Relaxed structures from a DFT study of Mn at the Σ7 (321)[-111] symmetric tilt grain boundary in fcc Cu

They can include metastable forms and reference structures, such as a clean host or a free molecule. Learned potentials proposed many of the starting structures, and made any amorphous part.

A slab (Cu199Mn, net moment 4.8 μB), relaxed in r2SCAN with the first 32 atoms held:
200
Lattice="8.2576 -3.8621 0 8.2576 7.7243 0 0 0 36.37" pbc="T T F"
Cu 4.974 -0.899 16.291
Cu 11.168 -0.899 16.291
Cu 9.103 2.963 16.291
Cu 15.297 2.963 16.291
Cu 6.921 -2.365 17.173
Cu 4.856 1.497 17.173
Cu 11.05 1.497 17.173
Cu 8.985 5.359 17.173
Cu 0.884 0.216 17.443
Cu 7.078 0.216 17.443
Cu 5.014 4.078 17.443
Cu 11.207 4.078 17.443
Cu 2.869 -1.207 17.562
Cu 9.063 -1.207 17.562
Cu 6.998 2.655 17.562
Cu 13.192 2.655 17.562
Cu 5.237 -0.889 18.631
Cu 11.431 -0.889 18.631
Cu 9.366 2.973 18.631
Cu 15.559 2.973 18.631
Cu 3.312 0.571 19.028
Cu 9.506 0.571 19.028
Cu 7.441 4.433 19.028
Cu 13.635 4.433 19.028
Cu 9.502 -2.153 19.629
Cu 7.438 1.709 19.629
Cu 13.631 1.709 19.629
Cu 11.566 5.571 19.629
Cu 7.442 -0.772 19.793
Cu 5.377 3.09 19.793
Cu 11.571 3.09 19.793
Cu 9.506 6.952 19.793
Cu 9.112 -2.841 6.508
Cu 7.048 1.021 6.508
Cu 13.241 1.021 6.508
Cu 11.177 4.883 6.508
Cu 2.886 -0.374 6.901
Cu 9.08 -0.374 6.901
Cu 7.015 3.488 6.9
Cu 13.208 3.488 6.9
Cu 4.951 -1.745 7.31
Cu 2.887 2.117 7.31
Cu 9.08 2.117 7.31
Cu 7.015 5.979 7.31
Cu 7.004 -3.139 7.754
Cu 4.939 0.723 7.754
Cu 11.133 0.723 7.754
Cu 9.068 4.585 7.754
Cu 6.991 -0.69 8.221
Cu 4.926 3.172 8.221
Cu 11.12 3.172 8.221
Cu 9.055 7.034 8.221
Cu 9.061 -2.031 8.762
Cu 6.997 1.831 8.762
Cu 13.19 1.831 8.762
Cu 11.126 5.693 8.762
Cu 2.886 0.46 9.226
Cu 9.08 0.46 9.226
Cu 7.015 4.322 9.226
Cu 13.208 4.322 9.226
Cu 4.956 -0.919 9.695
Cu 11.149 -0.919 9.695
Cu 9.085 2.943 9.695
Cu 15.278 2.943 9.695
Cu 7.017 -2.303 10.172
Cu 4.953 1.559 10.172
Cu 11.146 1.559 10.172
Cu 9.082 5.421 10.172
Cu 0.828 0.166 10.642
Cu 7.021 0.166 10.642
Cu 4.957 4.028 10.642
Cu 11.15 4.028 10.642
Cu 2.896 -1.209 11.129
Cu 9.089 -1.209 11.13
Cu 7.025 2.653 11.13
Cu 13.218 2.653 11.13
Cu 2.896 1.278 11.598
Cu 9.089 1.278 11.598
Cu 7.025 5.14 11.598
Cu 13.218 5.14 11.598
Cu 4.96 -0.094 12.08
Cu 11.153 -0.094 12.08
Cu 9.088 3.768 12.08
Cu 15.282 3.768 12.08
Cu 7.032 -1.478 12.573
Cu 4.967 2.384 12.573
Cu 11.16 2.384 12.573
Cu 9.096 6.246 12.573
Cu 9.09 -2.877 13.033
Cu 7.026 0.985 13.033
Cu 13.219 0.985 13.033
Cu 11.155 4.848 13.033
Cu 2.896 -0.373 13.523
Cu 9.089 -0.373 13.523
Cu 7.025 3.49 13.523
Cu 13.218 3.49 13.523
Cu 4.97 -1.743 13.963
Cu 2.906 2.119 13.963
Cu 9.099 2.119 13.963
Cu 7.035 5.981 13.963
Cu 7.026 -3.118 14.481
Cu 4.962 0.744 14.481
Cu 11.155 0.744 14.481
Cu 9.091 4.606 14.481
Cu 7.052 -0.683 15.02
Cu 4.987 3.179 15.02
Cu 11.181 3.179 15.02
Cu 9.116 7.041 15.02
Cu 9.081 -2.077 15.37
Cu 7.017 1.785 15.37
Cu 13.21 1.786 15.37
Cu 11.146 5.648 15.37
Cu 2.907 0.518 15.897
Cu 9.1 0.519 15.898
Cu 7.036 4.381 15.897
Cu 13.229 4.381 15.897
Cu 7.444 -3.176 20.477
Cu 5.38 0.687 20.478
Cu 11.573 0.687 20.477
Cu 9.509 4.549 20.475
Cu 5.397 -1.774 20.98
Cu 3.333 2.089 20.98
Cu 9.526 2.088 20.982
Cu 7.461 5.95 20.98
Cu 3.297 -0.412 21.388
Cu 9.491 -0.412 21.391
Cu 13.619 3.449 21.389
Cu 7.427 3.45 21.39
Cu 1.249 0.926 21.917
Cu 7.443 0.927 21.917
Cu 5.378 4.788 21.918
Cu 11.571 4.787 21.917
Cu 7.451 -1.522 22.347
Cu 5.387 2.341 22.349
Cu 11.58 2.341 22.347
Cu 9.515 6.201 22.345
Cu 5.368 -0.141 22.866
Cu 11.562 -0.139 22.868
Cu 9.498 3.723 22.865
Cu 15.689 3.72 22.866
Cu 3.312 1.234 23.334
Cu 9.506 1.234 23.341
Cu 7.441 5.095 23.337
Cu 13.633 5.093 23.336
Cu 3.305 -1.252 23.791
Cu 9.499 -1.249 23.795
Cu 7.437 2.614 23.796
Cu 13.628 2.612 23.795
Cu 1.241 0.119 24.285
Cu 7.438 0.124 24.288
Cu 5.374 3.986 24.294
Cu 11.566 3.984 24.293
Cu 7.435 -2.354 24.76
Cu 5.372 1.513 24.761
Cu 11.568 1.514 24.764
Cu 9.501 5.374 24.762
Cu 5.367 -0.98 25.243
Cu 3.307 2.887 25.247
Cu 9.5 2.886 25.248
Cu 7.433 6.746 25.249
Cu 3.298 0.393 25.715
Cu 9.498 0.397 25.731
Cu 7.435 4.258 25.731
Cu 13.625 4.255 25.728
Cu 9.491 -2.081 26.186
Cu 7.428 1.788 26.19
Cu 13.621 1.785 26.199
Cu 11.557 5.647 26.194
Cu 7.429 -0.7 26.665
Cu 5.371 3.171 26.685
Cu 11.558 3.168 26.688
Cu 9.496 7.033 26.679
Cu 7.428 -3.17 27.145
Cu 5.345 0.686 27.128
Cu 11.555 0.694 27.143
Cu 9.493 4.554 27.138
Cu 5.346 -1.803 27.609
Cu 3.277 2.055 27.601
Cu 9.469 2.052 27.635
Cu 7.409 5.918 27.614
Cu 3.271 -0.458 28.144
Cu 9.466 -0.456 28.144
Cu 7.408 3.395 28.165
Cu 13.595 3.401 28.15
Cu 7.387 0.937 28.575
Cu 1.22 0.962 28.614
Cu 5.355 4.816 28.623
Cu 11.551 4.819 28.616
Cu 7.432 -1.504 29.075
Cu 5.366 2.337 29.063
Cu 11.541 2.336 29.082
Cu 9.493 6.225 29.063
Cu 11.564 -0.15 29.459
Cu 5.352 -0.146 29.469
Cu 9.503 3.748 29.465
Cu 15.682 3.721 29.469
Cu 3.325 1.255 29.864
Cu 7.469 5.116 29.873
Cu 13.658 5.113 29.865
Mn 9.419 1.206 30.078

A slab (Cu199Mn, net moment 4.6 μB), relaxed in r2SCAN with the first 32 atoms held:
200
Lattice="8.2576 -3.8621 0 8.2576 7.7243 0 0 0 36.37" pbc="T T F"
Cu 4.974 -0.899 16.291
Cu 11.168 -0.899 16.291
Cu 9.103 2.963 16.291
Cu 15.297 2.963 16.291
Cu 6.921 -2.365 17.173
Cu 4.856 1.497 17.173
Cu 11.05 1.497 17.173
Cu 8.985 5.359 17.173
Cu 0.884 0.216 17.443
Cu 7.078 0.216 17.443
Cu 5.014 4.078 17.443
Cu 11.207 4.078 17.443
Cu 2.869 -1.207 17.562
Cu 9.063 -1.207 17.562
Cu 6.998 2.655 17.562
Cu 13.192 2.655 17.562
Cu 5.237 -0.889 18.631
Cu 11.431 -0.889 18.631
Cu 9.366 2.973 18.631
Cu 15.559 2.973 18.631
Cu 3.312 0.571 19.028
Cu 9.506 0.571 19.028
Cu 7.441 4.433 19.028
Cu 13.635 4.433 19.028
Cu 9.502 -2.153 19.629
Cu 7.438 1.709 19.629
Cu 13.631 1.709 19.629
Cu 11.566 5.571 19.629
Cu 7.442 -0.772 19.793
Cu 5.377 3.09 19.793
Cu 11.571 3.09 19.793
Cu 9.506 6.952 19.793
Cu 9.141 -2.953 6.49
Cu 13.234 1.036 6.506
Cu 6.955 1.111 6.503
Cu 11.185 4.87 6.509
Mn 9.049 -0.381 6.67
Cu 2.905 -0.405 6.911
Cu 7.019 3.537 6.9
Cu 13.217 3.492 6.903
Cu 4.961 -1.751 7.312
Cu 2.896 2.088 7.296
Cu 9.06 2.145 7.3
Cu 7.022 6.002 7.308
Cu 7.019 -3.119 7.738
Cu 11.13 0.717 7.744
Cu 4.925 0.709 7.782
Cu 9.076 4.602 7.758
Cu 6.981 -0.664 8.217
Cu 4.927 3.168 8.207
Cu 11.121 3.161 8.219
Cu 9.06 7.024 8.258
Cu 9.058 -2.028 8.736
Cu 6.996 1.847 8.772
Cu 13.197 1.83 8.764
Cu 11.133 5.679 8.771
Cu 2.878 0.451 9.237
Cu 9.078 0.452 9.197
Cu 7.019 4.33 9.229
Cu 13.214 4.317 9.225
Cu 4.95 -0.925 9.706
Cu 11.146 -0.926 9.68
Cu 9.088 2.94 9.695
Cu 15.279 2.949 9.699
Cu 7.02 -2.298 10.163
Cu 4.951 1.559 10.174
Cu 11.145 1.551 10.166
Cu 9.084 5.415 10.185
Cu 0.827 0.168 10.649
Cu 7.024 0.17 10.638
Cu 4.956 4.024 10.637
Cu 11.153 4.02 10.644
Cu 2.893 -1.213 11.139
Cu 9.091 -1.209 11.119
Cu 13.218 2.648 11.13
Cu 7.027 2.657 11.136
Cu 2.898 1.279 11.601
Cu 9.091 1.276 11.594
Cu 7.024 5.141 11.601
Cu 13.22 5.137 11.597
Cu 4.961 -0.094 12.081
Cu 11.153 -0.098 12.074
Cu 9.089 3.765 12.085
Cu 15.281 3.77 12.08
Cu 7.034 -1.477 12.567
Cu 4.968 2.384 12.573
Cu 11.16 2.379 12.571
Cu 9.095 6.246 12.58
Cu 9.091 -2.875 13.032
Cu 7.027 0.986 13.031
Cu 13.219 0.983 13.033
Cu 11.156 4.845 13.035
Cu 2.897 -0.372 13.526
Cu 9.09 -0.373 13.519
Cu 7.025 3.49 13.528
Cu 13.218 3.487 13.522
Cu 4.972 -1.744 13.962
Cu 2.907 2.12 13.964
Cu 9.099 2.117 13.964
Cu 7.033 5.981 13.964
Cu 7.027 -3.117 14.48
Cu 4.962 0.744 14.48
Cu 11.155 0.742 14.478
Cu 9.09 4.606 14.482
Cu 7.052 -0.684 15.017
Cu 4.988 3.178 15.021
Cu 11.18 3.177 15.019
Cu 9.117 7.042 15.021
Cu 9.082 -2.076 15.37
Cu 7.017 1.784 15.371
Cu 13.209 1.785 15.371
Cu 11.146 5.647 15.371
Cu 2.907 0.52 15.899
Cu 9.101 0.518 15.897
Cu 7.036 4.382 15.9
Cu 13.229 4.38 15.896
Cu 7.445 -3.176 20.478
Cu 5.38 0.687 20.478
Cu 11.573 0.686 20.478
Cu 9.509 4.549 20.478
Cu 5.397 -1.774 20.98
Cu 3.333 2.088 20.981
Cu 9.526 2.088 20.981
Cu 7.462 5.95 20.981
Cu 3.298 -0.412 21.389
Cu 9.491 -0.412 21.389
Cu 7.427 3.45 21.389
Cu 13.62 3.45 21.389
Cu 1.249 0.926 21.916
Cu 7.442 0.925 21.916
Cu 5.378 4.787 21.916
Cu 11.571 4.788 21.917
Cu 7.451 -1.522 22.347
Cu 5.387 2.34 22.347
Cu 11.58 2.34 22.347
Cu 9.516 6.202 22.347
Cu 5.369 -0.141 22.867
Cu 11.562 -0.141 22.867
Cu 9.497 3.721 22.867
Cu 15.691 3.721 22.867
Cu 3.312 1.232 23.336
Cu 9.505 1.232 23.336
Cu 7.441 5.094 23.336
Cu 13.634 5.095 23.335
Cu 3.306 -1.25 23.793
Cu 9.5 -1.251 23.793
Cu 7.435 2.612 23.793
Cu 13.628 2.612 23.793
Cu 1.244 0.122 24.289
Cu 7.438 0.122 24.289
Cu 5.373 3.984 24.289
Cu 11.566 3.985 24.289
Cu 7.437 -2.351 24.763
Cu 5.373 1.511 24.763
Cu 11.566 1.511 24.763
Cu 9.502 5.373 24.763
Cu 5.37 -0.978 25.247
Cu 3.306 2.884 25.247
Cu 9.499 2.884 25.247
Cu 7.434 6.747 25.247
Cu 3.305 0.395 25.724
Cu 9.498 0.395 25.724
Cu 7.434 4.257 25.724
Cu 13.627 4.257 25.724
Cu 9.492 -2.077 26.192
Cu 7.428 1.785 26.192
Cu 13.621 1.785 26.192
Cu 11.557 5.647 26.192
Cu 7.433 -0.692 26.677
Cu 5.368 3.17 26.677
Cu 11.561 3.17 26.677
Cu 9.497 7.032 26.677
Cu 7.427 -3.172 27.141
Cu 5.362 0.69 27.141
Cu 11.556 0.69 27.141
Cu 9.491 4.552 27.141
Cu 5.343 -1.805 27.608
Cu 3.278 2.057 27.608
Cu 9.472 2.057 27.608
Cu 7.407 5.919 27.608
Cu 3.272 -0.462 28.144
Cu 9.465 -0.462 28.144
Cu 7.401 3.4 28.144
Cu 13.594 3.4 28.144
Cu 1.22 0.951 28.614
Cu 7.414 0.951 28.614
Cu 5.349 4.813 28.614
Cu 11.542 4.813 28.614
Cu 7.426 -1.518 29.061
Cu 5.361 2.344 29.061
Cu 11.555 2.344 29.062
Cu 9.49 6.206 29.061
Cu 5.358 -0.148 29.466
Cu 11.552 -0.148 29.466
Cu 9.488 3.714 29.466
Cu 15.681 3.715 29.466
Cu 3.329 1.246 29.863
Cu 9.522 1.246 29.863
Cu 7.457 5.108 29.863
Cu 13.651 5.108 29.863
